Relaxed structures from a DFT study of an ordered monolayer of the thiol C8H18S (R-SH → RS* + ½ H2, R = octyl) on bare TiN(100)

They can include metastable forms, forms that only their symmetry keeps from distorting, and reference structures, such as a clean host or a free molecule. Many lattices were held, and may come from another functional. Learned potentials proposed many of the starting structures, and made any amorphous part.

A slab (16 C, 34 H, 20 N, 2 S and 20 Ti atoms), relaxed in rev-vdW-DF2 with the first 20 atoms held:
92
Lattice="0 10.77 0 -4.1423 -0.8285 0 0 0 36" pbc="T T F"
Ti -2.071 -0.414 1
N 0 0 1
N -2.485 1.657 1
Ti -0.414 2.071 1
Ti -2.9 3.728 1
N -0.828 4.142 1
N -3.314 5.799 1
Ti -1.243 6.213 1
Ti -3.728 7.87 1
N -1.657 8.285 1
N -2.071 -0.414 3.112
Ti 0 0 3.112
Ti -2.485 1.657 3.112
N -0.414 2.071 3.112
N -2.9 3.728 3.112
Ti -0.828 4.142 3.112
Ti -3.314 5.799 3.112
N -1.243 6.214 3.112
N -3.728 7.87 3.112
Ti -1.657 8.285 3.112
Ti -2.091 -0.406 5.245
Ti -0.413 2.075 5.217
Ti -2.887 3.717 5.25
N -0.82 4.146 5.247
Ti -1.231 6.224 5.222
Ti -3.746 7.862 5.228
N -0.013 -0.002 5.254
N -2.484 1.658 5.253
N -3.303 5.8 5.269
N -1.674 8.285 5.266
Ti -0.034 0.005 7.265
N -0.397 2.086 7.294
Ti -0.808 4.138 7.256
N -1.178 6.186 7.272
N -3.81 7.898 7.284
N -2.885 3.738 7.385
Ti -3.292 5.828 7.369
Ti -1.682 8.261 7.371
N -2.101 10.332 7.374
Ti -2.481 1.645 7.454
S -2.299 6.961 9.52
H -0.704 3.415 9.633
S -2.113 1.461 9.823
H -0.064 9.236 9.92
H -2.39 3.856 10.088
C -1.57 3.144 10.287
C -3.499 7.854 10.568
H -2.26 9.577 10.997
H -4.092 7.089 11.096
H -0.145 5.169 11.461
C -2.808 8.794 11.552
C -1.111 3.246 11.74
H -0.192 2.645 11.868
H -0.39 0.098 11.956
H -1.809 5.27 12.024
H -2.052 8.225 12.123
C -0.87 4.699 12.155
H -1.884 2.797 12.391
C -3.792 9.447 12.525
H -2.592 0.4 13.043
H -0.219 9.485 13.048
H -3.758 6.039 13.299
C -3.104 -0.432 13.561
C -0.378 4.864 13.593
H -3.533 3.547 13.71
H -1.275 6.804 13.904
C -0.278 6.332 14.009
H -0.712 1.538 14.119
H -2.305 9.761 14.066
H -1.063 4.332 14.282
C -4.06 0.123 14.616
H -0.434 0.11 15.115
H -3.218 7.739 15.092
H -2.869 1.839 15.183
C -3.91 5.724 15.432
H -2.901 5.279 15.538
C -3.381 0.99 15.675
H -0.726 8.468 15.708
C -3.858 7.203 15.817
H -0.416 6.006 16.146
H -2.584 0.405 16.173
H -1.014 2.915 16.221
C -0.208 2.354 16.728
H -0.706 1.501 17.224
C -3.343 7.449 17.234
H -3.228 3.301 17.323
H -2.328 7.038 17.364
H -3.301 8.526 17.467
C -3.701 2.418 17.784
H -3.993 6.969 17.983
H -2.919 1.877 18.341
H -0.301 3.608 18.513

A slab (16 C, 34 H, 20 N, 2 S and 20 Ti atoms), relaxed in rev-vdW-DF2 with the first 20 atoms held:
92
Lattice="5.7992 3.3138 0 -3.3138 5.7992 0 0 0 36" pbc="T T F"
N 0 0 1
Ti -0.414 2.071 1
N 1.657 2.485 1
Ti 3.728 2.9 1
N -0.828 4.142 1
Ti 1.243 4.556 1
N 3.314 4.971 1
Ti -1.243 6.213 1
N 0.828 6.628 1
Ti 2.9 7.042 1
Ti 0 0 3.112
N -0.414 2.071 3.112
Ti 1.657 2.485 3.112
N 3.728 2.9 3.112
Ti -0.828 4.142 3.112
N 1.243 4.557 3.112
Ti 3.314 4.971 3.112
N -1.243 6.213 3.112
Ti 0.828 6.628 3.112
N 2.9 7.042 3.112
Ti -0.43 2.045 5.221
N -0.826 4.144 5.239
Ti 1.269 4.538 5.231
Ti -1.228 6.238 5.229
Ti 2.877 7.059 5.219
N 0.003 0.004 5.269
N 1.653 2.478 5.278
Ti 3.724 2.898 5.267
N 3.307 4.973 5.271
N 0.834 6.622 5.276
Ti -0.826 4.149 7.217
N -0.476 2.104 7.266
N 1.21 4.493 7.308
N -1.179 6.177 7.294
N 2.927 7.109 7.257
Ti -0.017 0.047 7.387
Ti 1.656 2.433 7.388
Ti 3.273 4.965 7.393
Ti 0.879 6.622 7.379
N 3.727 2.899 7.469
S 2.378 6 9.536
S 0.604 1.307 9.554
H -1.142 5.289 9.855
H 1.022 4.108 10.23
C -1.577 6.055 10.528
H 3.279 3.229 10.646
C 1.755 4.77 10.726
H -0.74 6.675 10.89
H 2.605 8.159 11.279
C 2.856 3.938 11.384
H 1.211 5.344 11.497
H -1.042 3.628 11.71
H 3.693 4.594 11.688
C -2.312 5.375 11.682
H 1.437 2.577 12.285
C -1.416 4.385 12.427
H -2.693 6.146 12.378
C 2.3 3.194 12.601
H 0.41 7.354 12.659
H -0.523 4.914 12.812
H 2.821 6.421 13.22
C 3.308 2.319 13.346
H 1.887 3.938 13.312
H -0.784 1.964 13.636
C 3.695 6.99 13.593
H 4.171 2.933 13.666
H 1.797 1.052 14.231
C -1.154 2.737 14.338
H -2.509 4.428 14.298
C 2.679 1.633 14.561
H -0.258 3.307 14.652
H 0.714 5.741 14.655
H 2.284 2.41 15.245
H 3.133 4.8 15.257
C 0.306 6.513 15.338
H 5.355 3.665 15.569
C 4.031 5.371 15.561
H 1.18 7.088 15.698
H -1.249 5.253 16.155
C 5.009 4.44 16.279
H 3.672 6.144 16.271
C -0.377 5.826 16.523
H 0.113 1.699 16.561
H 0.966 4.111 16.647
H -0.787 6.597 17.203
H 3.522 3.181 17.267
C 0.556 4.899 17.301
C 4.418 3.772 17.52
H 1.411 5.455 17.719
H 5.144 3.094 17.998
H 0.034 4.402 18.135
H 4.117 4.524 18.268

A slab (16 C, 34 H, 20 N, 2 S and 20 Ti atoms), relaxed in rev-vdW-DF2 with the first 20 atoms held:
92
Lattice="0 10.77 0 -4.1423 -0.8285 0 0 0 36" pbc="T T F"
Ti -2.071 -0.414 1
N 0 0 1
N -2.485 1.657 1
Ti -0.414 2.071 1
Ti -2.9 3.728 1
N -0.828 4.142 1
N -3.314 5.799 1
Ti -1.243 6.213 1
Ti -3.728 7.87 1
N -1.657 8.285 1
N -2.071 -0.414 3.112
Ti 0 0 3.112
Ti -2.485 1.657 3.112
N -0.414 2.071 3.112
N -2.9 3.728 3.112
Ti -0.828 4.142 3.112
Ti -3.314 5.799 3.112
N -1.243 6.214 3.112
N -3.728 7.87 3.112
Ti -1.657 8.285 3.112
Ti -2.055 -0.405 5.227
Ti -0.428 2.061 5.222
Ti -2.915 3.742 5.247
N -0.838 4.14 5.246
Ti -1.245 6.212 5.222
Ti -3.709 7.859 5.247
N -2.497 1.658 5.267
N -3.316 5.799 5.256
N -1.645 8.287 5.25
N -4.126 9.941 5.266
N -0.482 2.1 7.272
Ti -0.853 4.149 7.251
N -1.254 6.203 7.306
Ti -1.627 8.279 7.26
N -1.992 10.329 7.279
Ti -4.118 -0.8 7.366
Ti -2.509 1.632 7.367
N -2.919 3.717 7.386
N -3.701 7.893 7.373
Ti -3.321 5.8 7.484
S -3.461 0.521 9.52
H -0.333 4.56 9.783
S -3.517 5.988 9.849
H -1.527 9.872 9.823
C -2.227 -0.384 10.511
C -0.054 5.277 10.583
H -3.459 8.651 10.882
H -2.411 3.302 11.006
H -1.628 0.365 11.056
H -0.994 5.571 11.076
C -2.874 9.387 11.462
C -3.239 3.778 11.565
H -1.143 8.109 11.65
H -0.276 2.808 11.823
H -3.591 9.917 12.116
H -2.779 4.556 12.203
C -1.844 8.648 12.317
C -3.933 2.744 12.458
H -3.08 6.931 12.723
H -2.205 1.514 12.868
H -1.234 9.382 12.878
H -0.601 4.071 13.022
C -2.481 7.663 13.294
C -2.982 2.056 13.438
H -0.754 6.382 13.513
H -0.128 1.186 13.812
H -3.195 8.203 13.946
H -2.442 2.823 14.026
C -1.464 6.929 14.164
C -3.679 1.088 14.395
H -2.679 5.196 14.604
H -1.99 -0.226 14.7
H -0.851 7.667 14.715
H -0.271 2.472 15.009
C -2.094 5.954 15.158
C -2.719 0.334 15.316
H -0.326 4.745 15.418
H -4.025 9.424 15.676
H -2.824 6.495 15.789
H -2.126 1.06 15.903
C -1.073 5.254 16.054
C -3.421 -0.634 16.268
H -2.23 3.45 16.486
H -0.511 6.017 16.623
H -1.737 8.782 16.585
H -0.001 0.757 16.889
C -1.684 4.244 17.024
C -2.47 9.355 17.175
H -0.907 3.759 17.637
H -2.399 4.729 17.709
H -3.021 8.64 17.809
H -1.906 10.03 17.84

A slab (8 C, 17 H, 12 N, 1 S and 12 Ti atoms), relaxed in rev-vdW-DF2 with the first 12 atoms held:
50
Lattice="-3.3138 5.7992 0 -4.1423 -0.8285 0 0 0 36" pbc="T T F"
Ti -2.071 -0.414 1
N 0 0 1
Ti -4.557 1.243 1
N -2.485 1.657 1
N -4.971 3.314 1
Ti -2.9 3.728 1
N -2.071 -0.414 3.112
Ti 0 0 3.112
N -4.557 1.243 3.112
Ti -2.485 1.657 3.112
Ti -4.971 3.314 3.112
N -2.9 3.728 3.112
Ti -4.571 1.252 5.22
Ti -2.884 3.714 5.226
Ti -2.071 -0.414 5.259
N -2.494 1.65 5.264
N -4.962 3.318 5.275
N -3.314 5.797 5.255
Ti -0.002 0.001 7.258
N -4.602 1.197 7.279
N -2.858 3.773 7.289
Ti -2.507 1.671 7.374
Ti -4.937 3.299 7.374
N -5.383 5.383 7.432
S -3.551 2.547 9.56
H -4.849 0.523 9.741
H -2.493 -0.126 10.38
C -4.257 1.125 10.459
C -3.199 0.261 11.14
H -4.981 1.521 11.191
H -3.551 5.072 11.21
H -2.602 0.886 11.828
H -5.347 3.665 11.907
C -7.127 4.888 11.909
H -0.406 0.304 12.639
C -6.087 4.039 12.641
H -3.08 3.033 12.68
H -5.521 4.677 13.346
C -2.556 3.69 13.4
H -4.887 1.679 13.526
H -3.337 4.066 14.088
H -2.683 1.04 14.197
C -5.685 2.043 14.201
C -2.169 1.685 14.933
H -5.18 2.703 14.933
H -0.376 0.441 15.085
H -2.96 2.055 15.609
C -1.173 0.844 15.732
H -1.672 -0.01 16.219
H -4.828 0.613 16.52

A slab (8 C, 17 H, 12 N, 1 S and 12 Ti atoms), relaxed in rev-vdW-DF2 with the first 12 atoms held:
50
Lattice="-3.3138 5.7992 0 -4.1423 -0.8285 0 0 0 36" pbc="T T F"
Ti -2.071 -0.414 1
N 0 0 1
Ti -4.557 1.243 1
N -2.485 1.657 1
N -4.971 3.314 1
Ti -2.9 3.728 1
N -2.071 -0.414 3.112
Ti 0 0 3.112
N -4.557 1.243 3.112
Ti -2.485 1.657 3.112
Ti -4.971 3.314 3.112
N -2.9 3.728 3.112
Ti -4.545 1.257 5.228
Ti -2.909 3.711 5.222
Ti -2.071 -0.413 5.261
N 0.001 0 5.256
N -2.474 1.654 5.267
N -4.981 3.315 5.27
Ti -4.144 -0.821 7.265
N -4.492 1.218 7.299
N -2.958 3.753 7.268
N -2.073 -0.414 7.428
Ti -2.466 1.672 7.374
Ti -4.996 3.29 7.365
S -1.926 2.999 9.531
H -0.378 0.15 10.031
H -3.932 1.64 10.526
H -2.013 0.336 10.681
C -4.972 1.339 10.736
C -0.963 0.647 10.837
H -5.242 1.788 11.709
H -3.307 3.916 11.659
C -0.474 0.154 12.203
H -4.957 4.134 12.248
H -3.565 -0.362 12.351
C -3.908 4.447 12.42
H -1.052 0.682 12.987
H -2.926 1.989 13.357
C -3.469 4.034 13.826
H -4.589 2.183 13.918
H -6.571 3.547 13.999
C -3.553 2.532 14.093
H -4.085 4.567 14.577
H -2.581 0.087 15.039
C -3.124 2.147 15.509
H -4.232 0.27 15.662
H -2.093 2.508 15.686
C -3.199 0.642 15.766
H -3.762 2.684 16.238
H -2.846 0.379 16.776

A slab (8 C, 17 H, 12 N, 1 S and 12 Ti atoms), relaxed in rev-vdW-DF2 with the first 12 atoms held:
50
Lattice="-3.3138 5.7992 0 -4.1423 -0.8285 0 0 0 36" pbc="T T F"
Ti -2.071 -0.414 1
N 0 0 1
Ti -4.557 1.243 1
N -2.485 1.657 1
N -4.971 3.314 1
Ti -2.9 3.728 1
N -2.071 -0.414 3.112
Ti 0 0 3.112
N -4.557 1.243 3.112
Ti -2.485 1.657 3.112
Ti -4.971 3.314 3.112
N -2.9 3.728 3.112
Ti -2.08 -0.379 5.247
Ti -4.554 1.242 5.226
Ti -2.899 3.692 5.243
N -2.483 1.656 5.259
N -4.977 3.321 5.256
N -3.314 5.79 5.251
Ti -0.004 0.003 7.264
N -4.54 1.24 7.304
Ti -4.98 3.302 7.265
N -2.915 3.739 7.375
N -5.394 5.375 7.37
Ti -2.487 1.668 7.471
H -4.255 -0.137 9.586
S -2.215 1.852 9.847
H -4.8 5.343 9.885
C -1.032 0.501 10.197
H -6.334 4.133 11.267
H -3.672 4.071 11.613
C -0.604 0.421 11.659
H -4.176 0.501 11.921
C -3.088 4.962 11.919
H -1.508 0.412 12.297
H -5.17 2.608 12.934
H -2.553 2.64 13.319
C -6.794 3.967 13.375
C -6.043 2.657 13.613
H -6.155 4.821 13.675
H -3.541 4.835 14.033
H -4.029 1.044 14.557
H -1.425 1.13 14.999
C -5.577 2.461 15.055
C -4.873 1.121 15.268
H -4.893 3.285 15.339
H -2.303 3.365 15.74
C -4.362 0.911 16.692
H -3.847 -0.057 16.798
H -3.649 1.703 16.977
H -1.049 1.761 17.419

A slab (16 C, 34 H, 28 N, 2 S and 28 Ti atoms), relaxed in rev-vdW-DF2 with the first 28 atoms held:
108
Lattice="-5.7992 7.4561 0 -5.7992 -3.3138 0 0 0 36" pbc="T T F"
Ti -6.214 -1.243 1
N -4.142 -0.829 1
Ti -2.071 -0.414 1
N 0 0 1
N -6.628 0.828 1
Ti -4.557 1.243 1
N -2.485 1.657 1
N -9.113 2.485 1
Ti -7.042 2.9 1
N -4.971 3.314 1
Ti -2.9 3.728 1
Ti -9.527 4.556 1
N -7.456 4.971 1
Ti -5.385 5.385 1
N -6.214 -1.243 3.112
Ti -4.142 -0.829 3.112
N -2.071 -0.414 3.112
Ti 0 0 3.112
Ti -6.628 0.828 3.112
N -4.557 1.243 3.112
Ti -2.485 1.657 3.112
Ti -9.113 2.485 3.112
N -7.042 2.9 3.112
Ti -4.971 3.314 3.112
N -2.9 3.728 3.112
N -9.527 4.557 3.112
Ti -7.456 4.971 3.112
N -5.385 5.385 3.112
Ti -6.235 -1.26 5.231
N -4.149 -0.833 5.242
Ti -2.072 -0.421 5.232
N -6.628 0.831 5.243
Ti -4.539 1.252 5.209
Ti -7.022 2.925 5.227
Ti -2.915 3.726 5.208
Ti -9.493 4.559 5.234
Ti -5.419 5.37 5.247
N -2.487 1.656 5.263
N -9.116 2.486 5.25
N -4.967 3.314 5.277
N -11.59 4.138 5.258
N -7.458 4.973 5.267
Ti -4.142 -0.839 7.234
Ti -6.624 0.821 7.227
Ti -9.108 2.503 7.244
N -2.088 -0.388 7.344
Ti -0.023 0.003 7.266
N -8.668 0.467 7.269
N -4.59 1.186 7.26
N -6.221 -1.245 7.406
Ti -2.499 1.688 7.365
N -7.027 2.876 7.358
Ti -4.942 3.284 7.378
N -9.531 4.552 7.388
N -5.364 5.384 7.388
Ti -7.434 4.957 7.496
S -3.59 2.542 9.543
H -4.258 0.223 9.616
S -7.199 5.085 9.869
H -9.633 5.242 9.971
H -6.39 1.44 10.196
C -4.255 1.05 10.356
H -9.193 2.81 10.362
C -8.839 4.933 10.674
H -6.129 -0.93 10.914
C -5.642 1.178 10.974
H -3.519 0.762 11.127
C -9.124 3.53 11.206
H -11.275 3.743 11.382
H -8.848 5.652 11.512
C -6.025 -0.129 11.674
H -5.653 2.023 11.687
H -8.268 3.194 11.82
H -8.158 0.193 11.859
H -4.957 4.672 11.919
C -10.413 3.489 12.03
H -5.186 -0.439 12.328
C -7.303 -0.07 12.508
H -1.775 1.102 12.452
C -4.877 5.454 12.698
H -10.367 4.278 12.808
H -7.004 5.749 12.889
C -1.775 1.912 13.209
H -7.218 0.738 13.26
H -9.814 1.868 13.335
H -3.928 2.123 13.321
H -6.502 3.333 13.467
C -6.153 5.467 13.539
H -6.732 -1.636 13.89
H -3.348 -0.272 13.862
C -3.085 1.869 13.993
C -6.463 4.138 14.227
H -8.606 4.395 14.314
H -6.079 6.265 14.304
C -3.345 0.51 14.646
H -5.515 0.689 14.783
H -3.077 2.657 14.773
H -5.632 3.872 14.909
H -8.123 2 15.007
C -7.779 4.155 15.008
H -2.498 0.26 15.312
C -4.654 0.457 15.431
C -8.075 2.837 15.723
H -7.753 4.98 15.745
H -4.824 -0.539 15.873
H -4.653 1.194 16.252
H -9.037 2.872 16.259
H -7.287 2.597 16.456

A slab (16 C, 34 H, 28 N, 2 S and 28 Ti atoms), relaxed in rev-vdW-DF2 with the first 28 atoms held:
108
Lattice="-5.7992 7.4561 0 -5.7992 -3.3138 0 0 0 36" pbc="T T F"
Ti -6.214 -1.243 1
N -4.142 -0.829 1
Ti -2.071 -0.414 1
N 0 0 1
N -6.628 0.828 1
Ti -4.557 1.243 1
N -2.485 1.657 1
N -9.113 2.485 1
Ti -7.042 2.9 1
N -4.971 3.314 1
Ti -2.9 3.728 1
Ti -9.527 4.556 1
N -7.456 4.971 1
Ti -5.385 5.385 1
N -6.214 -1.243 3.112
Ti -4.142 -0.829 3.112
N -2.071 -0.414 3.112
Ti 0 0 3.112
Ti -6.628 0.828 3.112
N -4.557 1.243 3.112
Ti -2.485 1.657 3.112
Ti -9.113 2.485 3.112
N -7.042 2.9 3.112
Ti -4.971 3.314 3.112
N -2.9 3.728 3.112
N -9.527 4.557 3.112
Ti -7.456 4.971 3.112
N -5.385 5.385 3.112
Ti -6.25 -1.254 5.23
Ti -2.074 -0.412 5.224
N -6.623 0.829 5.249
Ti -4.524 1.246 5.244
N -9.12 2.484 5.247
Ti -7.042 2.91 5.214
Ti -2.905 3.713 5.22
Ti -9.495 4.571 5.241
Ti -5.418 5.383 5.223
N -4.154 -0.83 5.257
N -2.488 1.655 5.259
N -4.973 3.314 5.252
N -11.59 4.145 5.255
N -7.458 4.973 5.259
Ti -6.637 0.817 7.244
Ti -9.105 2.499 7.242
Ti -4.135 -0.829 7.264
N -2.074 -0.422 7.309
Ti -0.009 0 7.261
N -8.713 0.441 7.325
N -7.049 2.867 7.314
Ti -4.982 3.319 7.264
N -5.359 5.398 7.315
N -6.208 -1.241 7.375
N -4.571 1.241 7.39
N -9.523 4.557 7.413
Ti -7.438 4.967 7.449
Ti -2.495 1.66 7.474
S -6.713 4.927 9.749
S -2.303 1.76 9.831
H -4.393 -0.547 9.957
H -4.733 1.934 10.03
H -8.707 2.489 10.03
H -9.027 4.921 10.444
C -3.925 1.472 10.627
C -8.112 4.436 10.819
C -4.217 0.005 10.911
C -8.367 2.941 10.989
H -6.338 0.196 11.327
H -7.432 2.416 11.257
H -3.321 -0.451 11.364
H -5.839 -2.254 11.473
H -4.417 4.139 11.48
H -3.886 2.013 11.585
C -5.423 -0.159 11.837
H -10.355 3.272 11.753
H -7.899 4.873 11.812
C -9.437 2.742 12.065
C -5.656 -1.584 12.334
C -4.004 4.614 12.387
H -5.278 0.5 12.713
H -8.898 0.73 12.67
H -4.746 -1.953 12.843
H -1.933 2.075 12.768
H -1.513 -0.419 12.937
H -5.942 2.665 12.987
H -9.091 3.243 12.992
H -5.917 5.156 13.213
C -6.847 -1.652 13.287
C -5.039 4.554 13.512
C -1.381 0.263 13.8
C -5.503 3.149 13.88
H -3.493 0.607 14.05
H -6.66 -0.986 14.151
H -4.63 2.533 14.17
H -0.527 -0.136 14.38
H -4.626 5.051 14.414
H -8.904 5.583 14.425
H -7.498 1.25 14.493
C -2.646 0.245 14.66
H -7.392 3.761 14.723
C -6.531 3.134 15.012
C -2.985 -1.13 15.231
C -7.021 1.73 15.364
H -2.533 0.974 15.486
H -6.185 1.085 15.681
H -3.926 -1.112 15.806
H -6.091 3.614 15.907
H -7.986 5.963 15.899
H -7.76 1.75 16.181

A slab (16 C, 34 H, 28 N, 2 S and 28 Ti atoms), relaxed in rev-vdW-DF2 with the first 28 atoms held:
108
Lattice="-5.7992 7.4561 0 -5.7992 -3.3138 0 0 0 36" pbc="T T F"
Ti -6.214 -1.243 1
N -4.142 -0.829 1
Ti -2.071 -0.414 1
N 0 0 1
N -6.628 0.828 1
Ti -4.557 1.243 1
N -2.485 1.657 1
N -9.113 2.485 1
Ti -7.042 2.9 1
N -4.971 3.314 1
Ti -2.9 3.728 1
Ti -9.527 4.556 1
N -7.456 4.971 1
Ti -5.385 5.385 1
N -6.214 -1.243 3.112
Ti -4.142 -0.829 3.112
N -2.071 -0.414 3.112
Ti 0 0 3.112
Ti -6.628 0.828 3.112
N -4.557 1.243 3.112
Ti -2.485 1.657 3.112
Ti -9.113 2.485 3.112
N -7.042 2.9 3.112
Ti -4.971 3.314 3.112
N -2.9 3.728 3.112
N -9.527 4.557 3.112
Ti -7.456 4.971 3.112
N -5.385 5.385 3.112
Ti -6.21 -1.245 5.238
N -4.144 -0.835 5.244
Ti -2.076 -0.448 5.222
Ti -8.701 0.447 5.218
Ti -4.558 1.248 5.229
N -2.484 1.658 5.24
Ti -7.061 2.925 5.237
N -4.974 3.314 5.246
Ti -9.505 4.536 5.231
Ti -5.382 5.381 5.235
N -6.628 0.837 5.251
N -9.116 2.486 5.265
N -11.595 4.14 5.253
N -7.452 4.971 5.263
Ti -2.479 1.654 7.227
Ti -4.153 -0.816 7.251
N -2.079 -0.391 7.328
Ti -6.629 0.829 7.253
Ti -4.961 3.308 7.263
N -2.889 3.709 7.315
N -9.54 4.559 7.35
N -5.381 5.386 7.313
Ti -5.8 7.45 7.258
N -6.218 -1.245 7.406
N -4.551 1.243 7.392
N -7.033 2.901 7.361
Ti -9.106 2.475 7.485
Ti -7.469 4.984 7.47
H -5.193 3.96 9.378
H -3.895 -1.181 9.593
H -3.643 3.064 9.716
S -9.164 2.153 9.875
S -7.497 5.227 9.855
C -4.291 3.902 10.041
H -2.626 -0.008 10.091
C -3.015 -1.027 10.267
H -6.267 2.21 10.628
H -10.138 4.315 11.195
H -4.857 1.46 11.407
C -4.838 3.628 11.437
H -5.544 -1.868 11.475
C -5.583 2.292 11.496
C -3.493 -1.214 11.711
H -5.525 4.446 11.707
C -4.582 -2.28 11.846
H -3.86 -0.249 12.108
H -7.484 0.395 12.071
H -4.01 3.641 12.167
H -2.621 -1.49 12.326
H -7.259 2.847 12.724
H -5.882 6.262 12.67
C -6.412 2.135 12.772
C -6.949 0.721 12.985
H -6.101 0.022 13.113
H -1.073 0.145 13.252
C -10.547 4.675 13.28
C -5.935 7.046 13.448
H -3.015 2.073 13.559
H -9.618 4.152 13.58
H -5.804 2.427 13.65
H -4.852 -1.924 13.977
H -8.762 1.261 14.037
C -7.881 0.607 14.193
H -7.266 4.762 14.177
C -2.547 2.491 14.472
H -1.664 1.858 14.674
C -6.007 6.389 14.826
H -2.348 -1.34 14.89
C -7.237 5.498 15.001
H -5.09 5.789 14.99
H -7.366 1.003 15.09
H -4.426 3.002 15.455
C -3.526 2.393 15.641
H -6.002 7.17 15.613
H -3.853 1.355 15.813
C -7.277 4.762 16.339
H -8.182 4.139 16.429
H -6.403 4.099 16.453
H -3.068 2.762 16.574
H -7.269 5.469 17.184
